Relaxed structures from a DFT study of these cases:
- an O vacancy with added S near the interface of amorphous HfO2 on amorphous In3GaZn2O8
- an O vacancy near the interface of amorphous HfO2 on amorphous In3GaZn2O8

They can include metastable forms and reference structures, such as a clean host or a free molecule. Learned potentials proposed many of the starting structures, and made any amorphous part.

A periodic cell (Ga10Hf40In30O159SZn20, charge +4), relaxed in r2SCAN:
260
Lattice="11 0 0 0 11 0 0 0 26.6804" pbc="T T T"
In 1.75 9.25 0.316
O 4.383 5.711 0.369
O 5.118 10.959 0.52
Ga 0.852 4.078 0.756
O 3.494 8.235 0.758
O 10.522 5.38 0.918
In 9.636 1.824 0.964
Zn 5.094 1.839 1.069
O 0.429 7.769 1.152
O 7.002 5.274 1.446
Zn 6.928 7.371 1.459
O 7.451 9.635 1.51
O 8.877 7.326 1.615
In 9.649 9.376 1.821
O 0.581 2.611 1.91
O 0.73 10.187 1.95
O 1.952 5.018 2.026
In 4.873 9.476 1.99
In 1.867 0.945 2.063
In 3.676 6.47 2.145
Zn 7.25 0.382 2.322
In 8.89 5.244 2.327
O 3.575 2.15 2.379
Ga 0.755 6.44 2.428
O 9.266 0.391 2.482
O 6.391 2.224 2.541
Zn 5.926 4.085 2.476
O 9.135 3.18 2.74
O 5.405 7.579 2.787
O 3.158 10.395 2.965
Zn 3.029 3.754 3.312
O 2.141 7.294 3.345
O 4.597 4.979 3.508
O 5.814 10.662 3.561
O 10.54 5.852 3.678
Zn 4.33 0.888 3.757
In 1.599 9.214 3.76
Zn 7.776 2.397 3.933
In 10.982 3.42 3.934
O 10.316 9.061 3.915
O 0.72 1.287 4.205
O 7.915 5.606 4.222
In 10.004 0.111 4.504
In 5.806 6.543 4.654
In 9.276 7.347 4.663
O 8.049 0.643 4.907
O 1.861 3.793 4.859
O 7.316 8.039 4.932
In 6.674 9.894 5.317
O 3.555 1.391 5.4
O 7.077 3.059 5.629
O 9.806 3.649 5.625
Ga 8.101 4.624 5.819
O 3.907 6.864 5.753
O 1.925 9.171 5.827
In 1.589 1.435 6.138
In 2.633 5.239 6.157
O 6.325 5.436 6.333
O 4.784 9.697 6.382
O 10.782 0.092 6.49
O 9.929 7.963 6.541
Ga 3.442 8.417 6.585
Zn 5.49 3.546 6.745
Ga 4.266 0.429 6.788
In 7.653 1.394 6.879
Zn 0.343 9.206 6.925
O 7.526 10.329 7.182
O 5.596 1.541 7.366
O 3.799 4.113 7.418
O 8.813 5.34 7.425
O 1.029 5.566 7.398
In 10.581 4.025 7.608
O 2.755 0.458 7.824
O 0.86 2.341 7.912
Ga 9.147 7.095 7.905
O 9.101 2.286 8.02
Zn 6.499 6.031 8.108
O 3.007 8.102 8.419
In 10.374 0.581 8.503
O 6.373 4.028 8.726
O 7.556 7.581 8.748
Zn 1.407 6.69 8.914
O 0.568 9.748 8.857
In 7.05 9.699 9.061
Zn 5.414 1.307 9.334
Zn 2.183 2.059 9.297
O 10.409 7.01 9.261
In 4.385 4.465 9.403
In 2.674 9.997 9.365
In 8.048 3.258 9.603
O 4.917 10.381 9.616
O 7.277 1.074 9.663
O 5.347 6.413 9.708
O 9.111 9.98 9.705
O 10.012 4.235 9.77
O 4.045 2.482 9.894
O 2.723 5.617 10.094
Ga 10.556 8.762 10.219
O 10.401 1.206 10.474
In 3.728 7.416 10.527
O 2.346 0.515 10.723
Ga 9.764 5.891 10.744
O 1.355 7.852 10.711
In 6.97 7.099 10.998
O 1.645 2.972 11.127
O 7.932 5.257 11.094
In 8.529 0.455 11.203
O 6.652 9.157 11.173
O 9.15 7.621 11.303
In 10.593 3.044 11.514
Ga 5.118 10.164 11.556
Zn 0.739 0.378 11.718
O 8.439 2.621 11.677
O 3.518 9.139 11.655
In 3.593 1.956 11.898
In 2.084 4.824 11.919
O 10.866 9.659 12.025
O 10.916 5.251 12.114
O 4.041 4.063 12.194
O 5.492 0.939 12.252
O 5.175 6.83 12.428
Zn 7.435 3.991 12.46
In 1.469 8.389 12.718
O 10.828 1.506 13.109
In 9.175 8.693 13.07
O 8.244 10.674 13.117
Ga 4.833 5.252 13.302
O 2.257 6.45 13.454
O 2.684 0.996 13.555
O 5.216 9.935 13.69
Zn 5.718 8.095 13.822
O 1.339 3.858 13.91
O 6.359 4.354 13.88
O 7.585 7.647 13.858
O 10.74 7.562 13.905
Hf 6.348 0.513 14.222
Hf 0.386 5.694 14.207
S 9.397 3.679 14.309
Zn 9.715 0.469 14.413
Zn 3.413 10.355 14.355
Hf 1.279 1.95 14.575
O 2.229 8.81 14.681
O 5.148 1.984 15.103
O 9.533 5.161 15.147
O 4.244 5.377 15.091
O 10.201 2.759 15.339
O 0.392 0.097 15.417
O 8.074 0.728 15.363
Zn 7.735 6.714 15.42
Hf 3.08 7.076 15.461
O 4.892 8.015 15.636
Hf 5.636 3.909 15.822
O 1.342 6.034 15.994
O 2.339 2.333 16.238
O 5.9 10.825 16.194
O 3.075 10.728 16.287
O 7.02 5.313 16.482
O 7.187 2.79 16.649
Hf 1.296 9.817 16.688
Hf 8.895 3.807 16.846
Hf 4.274 1.21 16.914
O 7.602 7.919 17.016
Hf 5.756 8.981 17.206
Hf 7.683 0.859 17.33
O 2.517 7.915 17.338
O 4.455 3.446 17.359
O 10.748 8.234 17.366
O 0.074 4.176 17.585
O 9.424 10.734 17.696
Hf 1.986 3.353 17.902
Hf 0.86 6.58 17.95
O 9.194 2.205 18.164
O 8.731 4.959 18.335
O 5.854 1.255 18.368
Hf 7.005 6.153 18.442
O 5.297 7.422 18.445
Hf 9.015 8.819 18.367
O 4.469 9.932 18.514
O 7.179 10.011 18.508
O 1.237 10.717 18.454
O 3.298 1.867 18.69
O 2.229 5.181 18.803
O 0.844 2.193 19.114
Hf 10.459 0.6 19.266
O 5.981 4.8 19.29
Hf 5.19 3.011 19.502
Hf 10.181 3.76 19.544
Hf 3.642 8.204 19.496
O 10.741 5.916 19.609
O 8.306 7.272 19.561
O 1.529 7.706 19.732
O 10.047 9.487 19.968
Hf 5.883 10.74 20.077
Hf 2.477 0.709 20.163
O 6.81 2.45 20.495
O 9.818 1.988 20.69
O 3.645 6.604 20.741
O 4.488 1.062 20.758
O 8.745 4.519 20.757
Hf 1.581 5.773 20.792
O 2.681 9.738 20.755
O 5.053 9.064 20.919
O 0.593 0.202 21.019
O 0.535 3.997 21.104
O 4.27 3.719 21.172
Hf 9.301 6.375 21.234
Hf 0.683 9.095 21.266
O 7.35 10.657 21.368
O 2.266 1.929 21.772
O 0.14 6.999 21.925
Hf 7.511 3.468 22.005
O 8.035 7.639 22.14
Hf 0.267 2.113 22.184
Hf 4.443 5.51 22.319
O 6.451 5.2 22.391
O 2.293 5.65 22.644
Hf 4.149 2.159 22.706
Hf 3.908 9.134 22.674
Hf 8.197 9.556 22.713
O 10.222 9.415 22.805
O 1.971 8.58 22.853
O 4.202 0.036 23.138
O 8.899 5.4 23.107
O 6.21 2.35 23.239
O 8.959 2.611 23.258
O 4.84 7.382 23.305
O 4.066 4.044 23.668
O 0.598 0.672 23.754
O 0.481 3.256 23.848
Hf 7.28 6.602 23.858
Hf 1.374 6.895 23.935
O 7.277 8.664 24.304
O 8.637 10.94 24.265
O 3.229 1.831 24.587
Hf 9.761 4.202 24.568
Hf 7.534 1.701 24.702
Hf 10.508 10.242 24.749
O 6.147 0.194 24.93
O 10.944 5.91 24.941
O 3.769 9.187 24.882
O 5.762 5.779 25.009
O 2.822 6.309 25.124
Hf 4.143 0.114 25.298
Hf 1.203 1.878 25.32
O 0.606 8.507 25.275
O 8.057 3.521 25.463
O 8.41 6.269 25.53
Hf 3.89 4.293 25.647
Hf 4.514 7.372 25.653
Hf 7.277 9.9 26.129
O 10.868 0.544 26.239
O 10.61 3.106 26.204
O 9.295 9.147 26.239
O 5.333 3.107 26.34
O 2.187 3.501 26.306
Zn 6.78 4.672 26.322
Hf 10.037 7.111 26.395
O 2.408 0.301 26.533
O 6.068 8.27 26.598
O 7.939 0.968 26.652

A periodic cell (Ga10Hf40In30O159SZn20, charge +4), relaxed in r2SCAN:
260
Lattice="11 0 0 0 11 0 0 0 26.6804" pbc="T T T"
In 1.743 9.257 0.308
O 4.372 5.718 0.366
O 5.107 10.97 0.519
Ga 0.849 4.087 0.752
O 3.488 8.246 0.757
O 10.521 5.392 0.923
In 9.632 1.833 0.961
Zn 5.096 1.851 1.063
O 0.421 7.781 1.152
O 6.993 5.286 1.451
Zn 6.925 7.385 1.452
O 7.445 9.644 1.507
O 8.873 7.338 1.619
In 9.648 9.389 1.819
O 0.58 2.618 1.908
O 0.734 10.198 1.948
O 1.945 5.026 2.028
In 4.872 9.49 1.991
In 1.873 0.953 2.052
In 3.669 6.481 2.141
Zn 7.251 0.39 2.322
In 8.885 5.255 2.325
O 3.575 2.163 2.374
Ga 0.747 6.45 2.426
O 9.266 0.402 2.486
O 6.384 2.234 2.549
Zn 5.92 4.096 2.481
O 9.132 3.191 2.739
O 5.4 7.591 2.781
O 3.162 10.411 2.972
Zn 3.023 3.763 3.31
O 2.135 7.303 3.346
O 4.587 4.993 3.509
O 5.822 10.672 3.568
O 10.536 5.863 3.683
Zn 4.341 0.907 3.753
In 1.602 9.227 3.76
Zn 7.775 2.405 3.936
In 10.981 3.423 3.926
O 10.32 9.077 3.914
O 0.73 1.294 4.208
O 7.91 5.624 4.215
In 10.014 0.122 4.513
In 5.804 6.565 4.643
In 9.279 7.365 4.664
O 8.062 0.662 4.917
O 1.857 3.798 4.866
O 7.318 8.055 4.94
In 6.685 9.913 5.33
O 3.583 1.425 5.402
O 7.085 3.071 5.639
O 9.798 3.639 5.62
Ga 8.091 4.644 5.808
O 3.909 6.885 5.75
O 1.926 9.192 5.83
In 1.608 1.458 6.134
In 2.643 5.258 6.144
O 6.31 5.451 6.32
O 4.789 9.713 6.39
O 10.792 0.128 6.511
O 9.928 8.008 6.536
Ga 3.44 8.433 6.589
Ga 4.301 0.457 6.785
Zn 5.493 3.557 6.758
In 7.694 1.418 6.891
Zn 0.35 9.237 6.942
O 7.547 10.355 7.189
O 5.628 1.56 7.386
O 3.788 4.12 7.42
O 8.821 5.379 7.384
O 1.048 5.584 7.396
In 10.591 4.053 7.572
O 2.781 0.485 7.81
O 0.879 2.367 7.931
Ga 9.141 7.128 7.891
O 9.121 2.305 8.078
Zn 6.472 6.088 8.079
O 2.996 8.093 8.424
In 10.424 0.614 8.541
O 6.363 4.084 8.707
O 7.551 7.613 8.744
Zn 1.406 6.69 8.931
O 0.614 9.78 8.88
In 7.083 9.755 9.081
Zn 2.276 2.077 9.243
O 10.412 7.057 9.234
In 2.742 10.006 9.345
Zn 5.445 1.337 9.361
In 4.363 4.507 9.4
In 8.016 3.332 9.604
O 4.961 10.403 9.591
O 7.302 1.083 9.709
O 10.031 4.326 9.696
O 5.325 6.442 9.689
O 9.15 10.037 9.72
O 4.091 2.532 9.91
O 2.695 5.614 10.173
Ga 10.58 8.799 10.229
O 10.527 1.169 10.566
In 3.705 7.399 10.573
O 2.443 0.574 10.654
Ga 9.794 5.96 10.735
O 1.273 7.825 10.767
In 6.958 7.127 10.965
O 7.976 5.319 11.07
In 8.586 0.5 11.245
O 1.697 3.01 11.17
O 6.667 9.177 11.185
In 10.656 3.117 11.313
O 9.172 7.686 11.275
Ga 5.109 10.167 11.542
O 8.512 2.691 11.593
O 3.482 9.177 11.561
Zn 0.912 0.311 11.711
In 3.598 1.982 11.918
In 2.067 4.843 12.059
O 10.877 9.737 12.091
O 10.815 5.214 12.174
O 5.433 0.924 12.272
O 4.014 4.049 12.28
O 5.177 6.837 12.408
Zn 7.838 4.178 12.616
In 1.379 8.341 12.772
In 9.115 8.694 13.055
O 10.492 1.798 13.186
O 8.242 10.687 13.15
Ga 4.959 5.225 13.261
O 2.36 0.949 13.427
O 2.198 6.436 13.493
O 5.125 9.908 13.646
O 6.486 4.356 13.847
O 7.558 7.648 13.892
O 10.681 7.569 13.907
Zn 5.705 8.075 13.867
S 9.272 2.496 14.019
O 1.147 3.835 13.997
Hf 6.281 0.438 14.278
Hf 0.175 5.659 14.323
Zn 3.323 10.375 14.324
Hf 1.178 1.954 14.701
O 2.214 8.79 14.688
Zn 9.563 0.034 14.766
O 4.288 5.344 15.03
O 5.113 1.98 15.051
O 9.47 5.379 15.327
O 0.328 0.006 15.358
O 10.087 2.53 15.44
Zn 7.97 6.694 15.444
Hf 3.053 7.011 15.412
O 7.9 0.147 15.589
O 4.84 7.984 15.64
Hf 5.699 3.91 15.76
O 1.325 6.019 16.013
O 5.575 10.769 16.126
O 2.336 2.444 16.209
O 2.914 10.864 16.218
O 7.39 2.729 16.314
O 6.979 5.312 16.499
Hf 8.985 3.947 16.707
Hf 1.307 9.766 16.712
Hf 4.257 1.241 16.878
O 7.59 7.914 17.013
Hf 5.749 8.974 17.171
O 4.592 3.413 17.336
O 2.465 7.951 17.312
Hf 7.742 0.944 17.416
O 10.701 8.231 17.36
O 0.029 4.143 17.552
O 9.454 10.735 17.733
Hf 1.926 3.369 17.928
Hf 0.826 6.61 17.948
O 9.183 2.207 18.208
O 5.881 1.29 18.314
O 8.653 4.865 18.355
Hf 6.976 6.129 18.427
O 5.269 7.431 18.424
Hf 8.975 8.823 18.368
O 4.444 9.94 18.499
O 7.164 10.041 18.474
O 1.24 10.694 18.467
O 3.281 1.904 18.67
O 2.201 5.177 18.79
O 0.821 2.177 19.111
Hf 10.456 0.586 19.296
O 5.933 4.834 19.349
Hf 5.18 3.023 19.487
Hf 10.094 3.731 19.529
O 8.286 7.255 19.543
Hf 3.634 8.206 19.485
O 10.707 5.905 19.58
O 1.511 7.703 19.718
O 10.027 9.464 19.986
Hf 2.478 0.701 20.138
Hf 5.866 10.728 20.054
O 6.804 2.453 20.475
O 4.485 1.061 20.725
O 9.801 1.973 20.717
O 3.619 6.601 20.728
O 8.736 4.52 20.794
Hf 1.548 5.763 20.784
O 2.677 9.732 20.754
O 5.046 9.059 20.905
O 0.599 0.194 21.026
O 0.516 3.989 21.076
O 4.258 3.711 21.171
Hf 9.281 6.385 21.223
Hf 0.673 9.091 21.263
O 7.337 10.65 21.343
O 2.265 1.927 21.748
O 0.125 6.997 21.909
Hf 7.477 3.466 22.004
O 8.014 7.651 22.127
Hf 0.275 2.124 22.172
Hf 4.428 5.511 22.299
O 6.437 5.203 22.401
O 2.272 5.645 22.634
Hf 4.136 2.162 22.697
Hf 3.896 9.136 22.665
Hf 8.189 9.566 22.703
O 10.213 9.416 22.807
O 1.961 8.575 22.851
O 4.196 0.039 23.125
O 8.893 5.434 23.12
O 6.19 2.347 23.238
O 8.922 2.631 23.268
O 4.826 7.384 23.295
O 4.053 4.051 23.661
O 0.592 0.68 23.752
O 0.462 3.263 23.84
Hf 7.27 6.614 23.855
Hf 1.365 6.893 23.93
O 7.272 8.676 24.297
O 8.627 10.954 24.26
O 3.217 1.835 24.577
Hf 9.744 4.212 24.564
Hf 7.519 1.716 24.708
Hf 10.498 10.252 24.744
O 6.137 0.2 24.929
O 10.935 5.915 24.945
O 3.759 9.194 24.875
O 5.754 5.79 25.011
O 2.815 6.314 25.118
Hf 4.134 0.12 25.29
Hf 1.192 1.888 25.315
O 0.596 8.514 25.271
O 8.052 3.529 25.482
O 8.395 6.285 25.539
Hf 3.888 4.3 25.64
Hf 4.505 7.38 25.65
Hf 7.272 9.908 26.125
O 10.859 0.555 26.237
O 10.606 3.119 26.203
O 9.288 9.159 26.238
O 5.332 3.111 26.328
O 2.183 3.509 26.301
Zn 6.776 4.693 26.324
Hf 10.03 7.121 26.393
O 2.401 0.31 26.529
O 6.061 8.28 26.592
O 7.93 0.975 26.655

A periodic cell (Ga10Hf40In30O159SZn20, charge +4), relaxed in r2SCAN:
260
Lattice="11 0 0 0 11 0 0 0 26.6804" pbc="T T T"
In 1.741 9.248 0.306
O 4.368 5.714 0.357
O 5.095 10.973 0.523
Ga 0.844 4.076 0.749
O 3.488 8.238 0.749
O 10.514 5.377 0.911
In 9.63 1.823 0.958
Zn 5.074 1.851 1.07
O 0.425 7.765 1.142
O 6.991 5.281 1.436
Zn 6.921 7.379 1.443
O 7.444 9.635 1.492
O 8.871 7.33 1.598
In 9.642 9.379 1.813
O 0.568 2.609 1.902
O 0.724 10.186 1.942
O 1.94 5.018 2.024
In 4.861 9.487 1.987
In 1.858 0.945 2.061
In 3.664 6.476 2.134
Zn 7.24 0.391 2.294
In 8.879 5.254 2.32
O 3.557 2.159 2.377
Ga 0.746 6.444 2.424
O 9.254 0.394 2.48
O 6.379 2.235 2.539
Zn 5.916 4.098 2.474
O 9.121 3.188 2.733
O 5.396 7.588 2.769
O 3.15 10.401 2.971
Zn 3.019 3.76 3.32
O 2.132 7.297 3.343
O 4.582 4.993 3.503
O 5.815 10.675 3.55
Zn 4.33 0.899 3.75
O 10.527 5.867 3.674
In 1.589 9.219 3.763
Zn 7.76 2.406 3.934
In 10.968 3.426 3.92
O 10.308 9.075 3.909
O 0.711 1.296 4.197
O 7.901 5.635 4.207
In 9.993 0.122 4.51
In 5.793 6.577 4.639
In 9.267 7.367 4.665
O 8.047 0.675 4.923
O 1.842 3.808 4.865
O 7.306 8.07 4.927
In 6.672 9.928 5.319
O 3.558 1.425 5.386
O 7.072 3.087 5.633
O 9.793 3.667 5.611
O 3.897 6.9 5.747
Ga 8.082 4.655 5.804
O 1.906 9.188 5.831
In 1.587 1.472 6.123
In 2.617 5.282 6.14
O 6.301 5.469 6.314
O 4.773 9.725 6.379
O 10.777 0.135 6.5
O 9.914 8.014 6.535
Ga 3.426 8.445 6.593
Zn 5.474 3.582 6.748
Ga 4.274 0.465 6.777
In 7.664 1.438 6.905
Zn 0.333 9.246 6.947
O 7.522 10.37 7.179
O 5.592 1.586 7.357
O 3.769 4.15 7.411
O 8.808 5.388 7.385
O 1.031 5.62 7.4
In 10.583 4.079 7.568
O 2.748 0.493 7.793
O 0.864 2.39 7.915
Ga 9.129 7.136 7.893
O 9.113 2.346 8.055
Zn 6.446 6.106 8.076
O 2.978 8.116 8.429
In 10.392 0.634 8.519
O 6.336 4.11 8.701
O 7.537 7.618 8.736
Zn 1.386 6.729 8.942
O 0.578 9.8 8.881
In 7.038 9.751 9.054
Zn 2.252 2.089 9.223
O 10.388 7.091 9.25
Zn 5.413 1.379 9.335
In 2.703 10.028 9.344
In 4.333 4.539 9.394
O 7.275 1.154 9.638
In 8.01 3.387 9.583
O 4.915 10.454 9.559
O 10.028 4.372 9.698
O 5.306 6.458 9.696
O 9.106 10.064 9.7
O 4.048 2.562 9.888
O 2.672 5.656 10.178
Ga 10.536 8.833 10.245
O 10.486 1.207 10.528
O 2.396 0.602 10.645
In 3.704 7.434 10.589
Ga 9.784 6.011 10.758
O 1.252 7.875 10.781
In 6.958 7.139 10.972
O 7.98 5.345 11.077
O 6.57 9.152 11.099
In 8.527 0.552 11.187
O 1.673 3.032 11.202
In 10.635 3.146 11.303
O 9.16 7.74 11.322
Ga 5.085 10.204 11.506
O 8.499 2.725 11.573
O 3.468 9.213 11.582
Zn 0.852 0.352 11.685
In 3.584 2.003 11.899
In 2.055 4.873 12.058
O 10.844 9.782 12.097
O 5.401 0.939 12.229
O 10.797 5.248 12.191
O 4.006 4.075 12.254
O 5.169 6.863 12.416
Zn 7.886 4.2 12.634
In 1.354 8.388 12.788
O 7.974 10.69 12.971
In 9.089 8.843 13.095
O 10.506 1.792 13.151
Ga 4.972 5.234 13.23
O 2.392 0.977 13.43
O 2.184 6.461 13.483
O 5.153 9.942 13.688
O 6.499 4.38 13.823
O 10.654 7.637 13.933
O 7.574 7.683 13.887
Zn 5.721 8.106 13.859
S 9.239 2.373 13.982
O 1.123 3.882 14.032
Hf 6.39 0.427 14.197
Hf 0.162 5.722 14.315
Zn 3.34 10.408 14.289
Hf 1.192 1.993 14.656
O 2.271 8.786 14.686
O 5.132 1.973 15.015
O 4.292 5.331 15.003
O 9.473 5.341 15.309
O 0.61 -0.001 15.433
O 10.039 2.318 15.433
Zn 7.965 6.665 15.402
Hf 3.084 6.99 15.386
O 8.023 0.059 15.511
Zn 9.823 -0.001 15.586
O 4.867 7.988 15.644
Hf 5.704 3.887 15.717
O 1.336 6.042 16.007
O 2.374 2.378 16.185
O 5.8 10.857 16.216
O 7.388 2.67 16.27
O 3.133 10.761 16.256
O 6.987 5.287 16.469
Hf 9.011 3.872 16.655
Hf 1.52 9.723 16.763
Hf 4.337 1.257 16.861
O 7.618 7.898 16.994
Hf 5.782 8.963 17.163
O 4.632 3.404 17.322
O 2.554 7.901 17.331
Hf 7.676 0.873 17.361
O 10.759 8.216 17.368
O 0.024 4.019 17.489
O 9.509 10.69 17.626
Hf 1.932 3.311 17.898
Hf 0.873 6.605 17.949
O 9.154 2.113 18.203
O 8.665 4.786 18.304
Hf 9.011 8.768 18.346
O 5.896 1.284 18.356
Hf 7.004 6.085 18.394
O 5.331 7.415 18.432
O 4.504 9.898 18.523
O 7.228 10.025 18.498
O 1.297 10.665 18.489
O 3.303 1.89 18.663
O 2.201 5.114 18.77
O 0.827 2.132 19.1
Hf 10.459 0.553 19.282
O 5.952 4.823 19.343
Hf 5.19 3.021 19.498
Hf 10.09 3.678 19.496
O 10.729 5.857 19.537
O 8.335 7.204 19.507
Hf 3.696 8.168 19.507
O 1.547 7.672 19.713
O 10.036 9.47 19.953
Hf 2.495 0.685 20.136
Hf 5.887 10.716 20.065
O 6.799 2.453 20.503
O 4.495 1.038 20.733
O 9.808 1.933 20.698
O 3.642 6.546 20.712
O 8.738 4.485 20.754
Hf 1.561 5.713 20.766
O 2.702 9.71 20.757
O 5.072 9.034 20.93
O 0.61 0.169 21.016
O 0.505 3.956 21.061
O 4.253 3.697 21.174
Hf 9.299 6.339 21.202
Hf 0.695 9.068 21.249
O 7.353 10.639 21.356
O 2.269 1.909 21.747
O 0.136 6.967 21.875
Hf 7.495 3.463 22.018
O 8.041 7.614 22.105
Hf 0.275 2.098 22.166
Hf 4.431 5.494 22.31
O 6.438 5.191 22.396
O 2.272 5.62 22.62
Hf 4.142 2.147 22.698
Hf 3.898 9.132 22.671
Hf 8.207 9.53 22.69
O 1.961 8.556 22.841
O 10.231 9.39 22.789
O 4.202 0.032 23.131
O 8.892 5.379 23.091
O 6.199 2.336 23.244
O 8.944 2.595 23.259
O 4.811 7.37 23.295
O 0.602 0.658 23.745
O 4.057 4.033 23.665
O 0.471 3.241 23.831
Hf 7.282 6.587 23.844
Hf 1.369 6.871 23.917
O 8.634 10.918 24.25
O 7.283 8.644 24.278
O 3.221 1.822 24.581
Hf 9.752 4.189 24.559
Hf 7.532 1.685 24.694
Hf 10.51 10.23 24.733
O 6.144 0.176 24.928
O 10.94 5.895 24.928
O 3.755 9.185 24.873
O 5.761 5.78 25.003
O 2.816 6.296 25.105
Hf 4.137 0.11 25.296
Hf 1.194 1.869 25.311
O 0.602 8.492 25.263
O 8.047 3.508 25.457
O 8.413 6.255 25.514
Hf 3.878 4.289 25.641
Hf 4.507 7.367 25.64
Hf 7.285 9.885 26.11
O 10.856 0.535 26.225
O 10.604 3.1 26.194
O 9.295 9.138 26.225
O 5.323 3.11 26.339
O 2.177 3.495 26.299
Zn 6.774 4.666 26.315
Hf 10.037 7.104 26.383
O 2.396 0.298 26.525
O 7.936 0.957 26.644
O 6.064 8.271 26.574
